Relaxed surfaces of MnB (Pnma)

Miller indices refer to the conventional cell with roughly a = 5.6 Å, b = 3.0 Å, c = 4.1 Å. A slab's termination, or an adsorbate's site, needn't be the most stable one. Unless it was free, the lattice is the bulk crystal's, which may come from another functional.

A (210) slab (20 B and 20 Mn atoms, net moment 47.3 μB), relaxed in r2SCAN:
40
Lattice="4.1067 0 0 0 8.0645 0 0 0 23.0536" pbc="T T F"
B 3.621 1.438 7.176
Mn 3.621 3.561 7.234
B 2.539 5.47 7.176
Mn 2.539 7.593 7.234
Mn 1.553 1.937 7.718
Mn 0.501 5.969 7.718
B 0.457 0.087 7.756
B 1.596 4.12 7.756
B 2.528 3.31 9.131
B 3.632 7.342 9.131
Mn 3.606 1.431 9.322
Mn 2.554 5.463 9.322
Mn 0.508 3.839 9.715
Mn 1.545 7.872 9.715
B 1.578 1.972 9.877
B 0.475 6.004 9.877
B 2.533 1.14 11.162
B 3.627 5.173 11.162
Mn 2.561 3.308 11.323
Mn 3.599 7.34 11.323
Mn 0.508 1.671 11.731
Mn 1.546 5.703 11.731
B 0.479 3.838 11.891
B 1.574 7.87 11.891
B 3.632 3.007 13.177
B 2.528 7.039 13.177
Mn 2.562 1.139 13.338
Mn 3.598 5.172 13.338
Mn 1.552 3.548 13.732
Mn 0.501 7.58 13.732
B 0.474 1.669 13.923
B 1.579 5.701 13.923
B 3.65 0.859 15.297
Mn 3.606 3.042 15.335
B 2.51 4.891 15.297
Mn 2.554 7.074 15.335
Mn 1.567 1.417 15.82
Mn 0.486 5.45 15.82
B 1.568 3.541 15.877
B 0.485 7.573 15.877

A (210) slab with O added as an adsorbate (40 B, 40 Mn and 1 O atoms, net moment 94.1 μB), relaxed in r2SCAN with the first 40 atoms held:
81
Lattice="-8.2133 0 0 -4.1067 -8.0645 0 0 0 23.0536" pbc="T T F"
B -8.699 -6.627 5.926
B -4.592 -6.627 5.926
B -5.675 -2.594 5.926
B -1.568 -2.594 5.926
Mn -8.699 -4.503 5.984
Mn -4.593 -4.503 5.984
Mn -5.674 -0.471 5.984
Mn -1.567 -0.471 5.984
B -11.863 -7.977 6.506
B -7.756 -7.977 6.506
Mn -10.767 -6.128 6.468
Mn -6.661 -6.128 6.468
B -6.617 -3.945 6.506
B -2.51 -3.945 6.506
Mn -7.713 -2.096 6.468
Mn -3.606 -2.096 6.468
B -9.792 -4.755 7.881
B -5.686 -4.755 7.881
B -4.581 -0.722 7.881
B -0.474 -0.722 7.881
Mn -8.714 -6.634 8.072
Mn -4.608 -6.634 8.072
Mn -5.659 -2.601 8.072
Mn -1.552 -2.601 8.072
Mn -7.705 -4.225 8.465
Mn -3.598 -4.225 8.465
Mn -6.668 -0.193 8.465
Mn -2.562 -0.193 8.465
B -10.742 -6.093 8.627
B -6.635 -6.093 8.627
B -7.738 -2.061 8.627
B -3.632 -2.061 8.627
B -9.787 -6.924 9.912
B -5.681 -6.924 9.912
B -8.693 -2.892 9.912
B -4.586 -2.892 9.912
Mn -9.759 -4.757 10.073
Mn -5.652 -4.757 10.073
Mn -4.614 -0.724 10.073
Mn -0.508 -0.724 10.073
Mn -7.704 -6.398 10.48
Mn -3.601 -6.397 10.476
Mn -6.671 -2.363 10.479
Mn -2.56 -2.362 10.483
B -7.732 -4.229 10.637
B -3.629 -4.227 10.637
B -6.636 -0.196 10.636
B -2.532 -0.195 10.654
B -8.683 -5.059 11.918
B -4.584 -5.06 11.921
B -5.684 -1.031 11.916
B -1.579 -1.028 11.936
Mn -9.758 -6.927 12.08
Mn -5.653 -6.932 12.111
Mn -8.717 -2.893 12.087
Mn -4.611 -2.896 12.085
Mn -6.657 -4.525 12.476
Mn -2.555 -4.529 12.466
Mn -7.712 -0.495 12.466
Mn -3.613 -0.495 12.505
B -7.743 -6.4 12.677
B -3.62 -6.399 12.654
B -6.628 -2.373 12.658
B -2.529 -2.361 12.678
B -8.728 -7.17 13.999
B -4.516 -7.21 14.018
B -9.81 -3.204 14.018
B -5.702 -3.18 14.048
Mn -5.675 -1.012 14.045
Mn -8.724 -5.02 14.071
Mn -4.6 -5.046 14.077
Mn -1.501 -0.994 14.134
Mn -10.745 -6.657 14.547
Mn -6.66 -6.631 14.621
B -6.64 -4.522 14.618
B -2.547 -4.548 14.616
Mn -3.641 -2.658 14.556
Mn -7.715 -2.627 14.55
B -7.654 -0.498 14.599
B -3.872 -0.453 14.834
O -2.736 -0.454 15.595

A (210) slab (40 B and 40 Mn atoms, net moment 94.5 μB), relaxed in r2SCAN with the first 40 atoms held:
80
Lattice="-8.2133 0 0 -4.1067 -8.0645 0 0 0 23.0536" pbc="T T F"
B -8.699 -6.627 5.926
B -4.592 -6.627 5.926
B -5.675 -2.594 5.926
B -1.568 -2.594 5.926
Mn -8.699 -4.503 5.984
Mn -4.593 -4.503 5.984
Mn -5.674 -0.471 5.984
Mn -1.567 -0.471 5.984
B -11.863 -7.977 6.506
B -7.756 -7.977 6.506
Mn -10.767 -6.128 6.468
Mn -6.661 -6.128 6.468
B -6.617 -3.945 6.506
B -2.51 -3.945 6.506
Mn -7.713 -2.096 6.468
Mn -3.606 -2.096 6.468
B -9.792 -4.755 7.881
B -5.686 -4.755 7.881
B -4.581 -0.722 7.881
B -0.474 -0.722 7.881
Mn -8.714 -6.634 8.072
Mn -4.608 -6.634 8.072
Mn -5.659 -2.601 8.072
Mn -1.552 -2.601 8.072
Mn -7.705 -4.225 8.465
Mn -3.598 -4.225 8.465
Mn -6.668 -0.193 8.465
Mn -2.562 -0.193 8.465
B -10.742 -6.093 8.627
B -6.635 -6.093 8.627
B -7.738 -2.061 8.627
B -3.632 -2.061 8.627
B -9.787 -6.924 9.912
B -5.681 -6.924 9.912
B -8.693 -2.892 9.912
B -4.586 -2.892 9.912
Mn -9.759 -4.757 10.073
Mn -5.652 -4.757 10.073
Mn -4.614 -0.724 10.073
Mn -0.508 -0.724 10.073
Mn -7.706 -6.393 10.481
Mn -3.599 -6.393 10.482
Mn -6.668 -2.361 10.482
Mn -2.561 -2.362 10.481
B -7.734 -4.226 10.641
B -3.628 -4.226 10.641
B -6.639 -0.194 10.641
B -2.533 -0.194 10.641
B -8.689 -5.056 11.927
B -4.582 -5.057 11.927
B -5.684 -1.024 11.926
B -1.579 -1.024 11.928
Mn -9.759 -6.924 12.088
Mn -5.652 -6.925 12.088
Mn -8.721 -2.893 12.088
Mn -4.615 -2.892 12.088
Mn -6.66 -4.515 12.483
Mn -2.555 -4.515 12.482
Mn -7.711 -0.484 12.481
Mn -3.608 -0.482 12.483
B -7.74 -6.395 12.674
B -3.631 -6.395 12.674
B -6.633 -2.363 12.673
B -2.529 -2.363 12.675
B -4.558 -7.204 14.045
B -9.81 -3.171 14.049
B -8.674 -7.203 14.055
Mn -8.714 -5.022 14.083
Mn -4.606 -5.021 14.084
B -5.701 -3.169 14.053
Mn -5.661 -0.991 14.078
Mn -1.553 -0.987 14.09
Mn -10.75 -6.646 14.573
Mn -6.647 -6.644 14.571
B -6.646 -4.521 14.625
B -2.54 -4.522 14.627
Mn -7.725 -2.612 14.571
Mn -3.623 -2.614 14.57
B -7.722 -0.49 14.624
B -3.625 -0.49 14.628
